Relaxed surfaces of Ca2BeN2 (Ibam)

Miller indices refer to the conventional cell with roughly a = 9.9 Å, b = 5.2 Å, c = 4.8 Å. A slab's termination, or an adsorbate's site, needn't be the most stable one. Unless it was free, the lattice is the bulk crystal's, which may come from another functional.

A (010) slab (16 Be, 32 Ca and 32 N atoms), relaxed in r2SCAN:
80
Lattice="9.498 0 0 0 9.7494 0 0 0 25.5631" pbc="T T F"
Be 1.167 9.509 7.86
Be 8.331 9.509 7.86
N 0 0.778 8.111
Ca 4.749 8.85 8.244
Ca 0 3.467 8.29
Ca 4.749 3.495 8.266
Ca 2.477 6.181 8.419
Ca 7.021 6.181 8.419
N 2.222 8.607 8.482
N 7.276 8.607 8.482
N 4.749 1.246 8.792
N 0 5.631 9.112
N 4.749 5.744 9.138
Ca 2.518 1.464 9.182
Ca 6.98 1.464 9.182
N 2.364 3.832 9.178
N 7.134 3.832 9.178
Ca 0 7.883 9.488
Be 1.173 4.788 10.106
Be 8.325 4.788 10.106
Be 3.552 4.741 10.153
Be 5.946 4.741 10.153
Ca 2.57 8.379 10.974
Ca 6.928 8.379 10.974
Ca 0 1.356 11.12
N 2.355 5.83 11.097
N 7.143 5.83 11.097
Ca 4.749 1.45 11.151
N 0 3.816 11.157
N 4.749 3.907 11.194
Ca 4.749 6.343 11.605
N 2.377 0.921 11.72
N 7.121 0.921 11.72
N 0 8.674 11.763
Ca 2.296 3.424 11.909
Ca 7.202 3.424 11.909
Ca 0 6.145 11.929
N 4.749 8.773 11.955
Be 1.213 9.691 12.733
Be 8.285 9.691 12.733
Be 3.536 0.059 12.831
Be 5.962 0.059 12.831
N 0 0.976 13.608
Ca 4.749 3.604 13.635
Ca 2.453 6.326 13.654
Ca 7.045 6.326 13.654
N 4.749 1.076 13.8
N 2.372 8.829 13.843
N 7.126 8.829 13.843
Ca 0 3.406 13.958
N 0 5.843 14.369
N 4.749 5.933 14.406
Ca 0 8.299 14.412
Ca 4.749 8.393 14.443
N 2.394 3.919 14.467
N 7.104 3.919 14.467
Ca 2.179 1.37 14.59
Ca 7.319 1.37 14.59
Be 1.197 5.009 15.41
Be 8.301 5.009 15.41
Be 3.576 4.961 15.457
Be 5.922 4.961 15.457
Ca 4.749 1.867 16.075
N 0 4.006 16.425
N 2.385 5.918 16.385
N 7.113 5.918 16.385
Ca 2.231 8.286 16.381
Ca 7.267 8.286 16.381
N 4.749 4.118 16.451
N 0 8.504 16.771
N 2.527 1.142 17.081
N 6.971 1.142 17.081
Ca 2.272 3.568 17.144
Ca 7.226 3.568 17.144
Ca 0 0.9 17.319
Ca 0 6.255 17.297
Ca 4.749 6.283 17.273
N 4.749 8.971 17.453
Be 3.582 0.24 17.703
Be 5.916 0.24 17.703

A (101) slab (6 Be, 12 Ca and 12 N atoms), relaxed in r2SCAN with the first 10 atoms held:
30
Lattice="5.2715 0 0 -2.6358 5.4223 0 0 0 26.9759" pbc="T T F"
N -1.636 5.257 11.779
Ca 3.577 0.223 11.968
Be 2.636 3.863 12.421
Ca 0.942 2.08 12.873
N 3.635 2.468 13.062
N 1.636 4.218 13.914
Ca -0.942 4.605 14.103
Be 2.636 2.823 14.555
Ca 4.33 1.04 15.008
N 1.636 1.428 15.196
Ca 2.839 2.14 7.644
Ca -0.086 4.149 7.557
N 0.23 1.867 7.728
Be 4.92 0.385 8.155
N 3.002 4.298 8.459
N 3.459 0.292 9.108
Be 1.763 4.351 9.631
Ca 1.302 1.127 9.907
Ca -1.088 3.379 10.56
N 1.526 3.366 10.936
N -1.526 3.319 16.04
Ca 1.088 3.306 16.416
Ca 1.334 0.136 17.069
Be 3.509 2.335 17.345
N 4.448 0.971 17.868
N 2.27 2.387 18.517
Be 2.987 0.878 18.821
N -0.23 4.818 19.247
Ca 2.433 4.546 19.332
Ca 0.086 2.536 19.419

A (110) slab (6 Be, 12 Ca and 12 N atoms), relaxed in r2SCAN:
30
Lattice="4.749 0 0 2.3745 5.5417 0 0 0 28.6108" pbc="T T F"
Ca 4.749 0.279 7.693
N 2.375 0.242 8.443
Ca 4.749 3.485 8.763
N 2.375 4.219 9.35
Be 3.575 5.459 9.776
Be 5.923 5.459 9.776
N 4.749 1.31 10.03
Ca 2.375 2.032 10.243
N 4.749 5.113 11.063
Ca 2.375 5.02 11.917
Ca 4.749 2.841 12.104
N 2.375 2.865 12.965
Ca 2.375 0.473 13.434
N 4.749 1.164 13.879
Be 1.186 2.507 14.305
Be 3.563 2.507 14.305
N 4.749 3.85 14.732
Ca 2.375 4.542 15.177
N 2.375 2.15 15.646
Ca 4.749 2.173 16.507
Ca 4.749 5.537 16.694
N 2.375 5.443 17.547
Ca 2.375 2.982 18.367
N 4.749 3.705 18.581
Be 3.548 5.098 18.835
Be 5.95 5.098 18.835
N 2.375 0.796 19.261
Ca 4.749 1.529 19.848
N 2.375 4.773 20.167
Ca 4.749 4.735 20.918
